Relaxed surfaces of Al2SbAs (Pmn21)

Miller indices refer to the conventional cell with roughly a = 4.2 Å, b = 8.4 Å, c = 5.9 Å. A slab's termination, or an adsorbate's site, needn't be the most stable one. Unless it was free, the lattice is the bulk crystal's, which may come from another functional.

A (010) slab (8 Al, 4 As and 4 Sb atoms), relaxed in r2SCAN+rVV10:
16
Lattice="4.1774 0 0 0 5.8934 0 0 0 28.8172" pbc="T T F"
Sb 0 4.432 6.854
Al 2.089 3.119 7.697
Al 0 5.774 9.178
As 2.089 1.275 9.274
Al 2.089 2.868 11.188
As 0 4.254 11.153
Al 0 5.607 13.205
Sb 2.089 1.304 13.326
Sb 0 4.251 15.492
Al 2.089 2.66 15.613
Al 0 5.814 17.629
As 2.089 1.307 17.664
As 0 4.222 19.543
Al 2.089 2.828 19.639
Al 0 0.172 21.12
Sb 2.089 1.486 21.963

A (100) slab (12 Al, 6 As and 6 Sb atoms), relaxed in r2SCAN+rVV10:
24
Lattice="5.8934 0 0 0 8.3748 0 0 0 24.7236" pbc="T T F"
Sb 1.302 3.086 6.737
As 1.29 7.417 7.074
Al 2.401 5.338 7.604
Al 2.581 0.981 7.708
Al 5.837 3.011 9.049
Sb 4.445 5.269 9.225
Al 0.09 7.438 9.21
As 4.431 0.993 9.305
Sb 1.441 3.084 11.256
Al 2.824 5.351 11.344
As 1.47 7.413 11.297
Al 3.043 0.958 11.375
Al 0.096 7.417 13.349
As 4.417 0.962 13.426
Al 5.771 3.024 13.38
Sb 4.387 5.29 13.468
As 1.484 7.382 15.419
Al 3.037 0.937 15.514
Sb 1.498 3.106 15.499
Al 2.891 5.363 15.674
Al 5.528 7.393 17.015
Al 5.348 3.037 17.12
As 4.237 0.958 17.65
Sb 4.249 5.288 17.987

A (122) slab (20 Al, 10 As and 10 Sb atoms), relaxed in r2SCAN+rVV10 with the first 8 atoms held:
40
Lattice="10.2243 0 0 -3.3971 9.6607 0 0 0 22.9036" pbc="T T F"
Al -0.124 2.695 11.315
As 5.9 0.276 11.415
Sb 2.502 2.709 11.437
Al 6.695 5.34 11.447
Al 3.405 0.21 11.477
Sb -0.903 5.227 11.496
As 5.909 7.671 11.501
Al 3.413 7.65 11.589
Sb -0.66 5.269 6.892
Sb 6.1 7.93 6.965
As 2.507 2.685 7.13
As 5.875 0.521 7.225
Al 7.068 5.566 7.609
Al 3.581 8.098 7.731
Al 0.206 2.946 7.833
Al 3.548 0.657 7.941
Al 3.277 3.851 9.15
Al 6.758 1.418 9.339
Sb 5.918 3.944 9.308
Al -0.13 6.449 9.255
As 9.253 1.455 9.365
Sb 2.515 6.389 9.391
Al 6.771 8.809 9.418
As -0.954 8.776 9.466
Al 6.615 1.391 13.529
Sb 9.263 1.498 13.53
As -0.89 8.746 13.504
Sb 5.85 3.946 13.563
As 2.51 6.408 13.56
Al 6.837 8.684 13.587
Al 3.213 4.033 13.676
Al 0.021 6.456 13.709
Al 3.49 0.606 15.133
Al 7.126 5.606 15.127
Al 3.727 7.829 15.105
Al 0.086 3.258 15.177
As 6.08 7.698 15.71
As -0.78 5.428 15.799
Sb 5.984 0.392 15.946
Sb 2.539 2.918 16.026

A (110) slab (24 Al, 12 As and 12 Sb atoms), relaxed in r2SCAN+rVV10 with the first 20 atoms held:
48
Lattice="9.3588 0 0 0 11.7869 0 0 0 25.571" pbc="T T F"
Sb 3.69 4.514 10.878
Sb 3.69 10.407 10.878
Al 8.522 0 10.955
Al 8.522 5.894 10.955
As 0.86 1.579 11.801
As 0.86 7.473 11.801
Al 5.735 3.162 11.899
Al 5.735 9.055 11.899
Al 2.691 0.215 12.714
Al 2.691 6.108 12.714
As 7.567 4.526 12.812
As 7.567 10.42 12.812
Sb 4.737 1.567 13.735
Al 9.263 2.947 13.658
Sb 4.737 7.461 13.735
Al 9.263 8.841 13.658
Sb 1.825 4.514 14.616
Sb 1.825 10.407 14.616
Al 6.658 0 14.693
Al 6.658 5.894 14.693
Sb 4.877 3.98 7.058
As 3.058 2.058 7.846
As 2.851 7.665 7.961
Al 0.724 6.675 8.148
Al 7.087 3.62 8.485
Al 8.398 8.55 8.709
Al 4.384 5.993 8.822
As 9.345 4.481 9.03
As 0.139 10.622 9.023
Al 4.301 0.642 9.307
Al 1.738 8.899 9.847
Al 1.819 2.926 9.88
Sb 6.659 1.533 9.97
Sb 6.449 7.357 9.971
As 8.511 1.467 15.497
As 8.348 7.456 15.484
Al 3.747 8.945 15.723
Al 3.885 3.212 15.792
Al 1.125 6.54 16.171
As 5.68 10.353 16.524
Al 0.987 0.124 16.631
As 5.688 4.74 16.617
Al 6.682 2.583 16.656
Al 7.848 9.317 16.969
Al 4.977 0.782 17.352
Sb 2.668 1.833 17.808
Sb 2.436 7.974 17.918
Sb 0.434 10.014 18.537
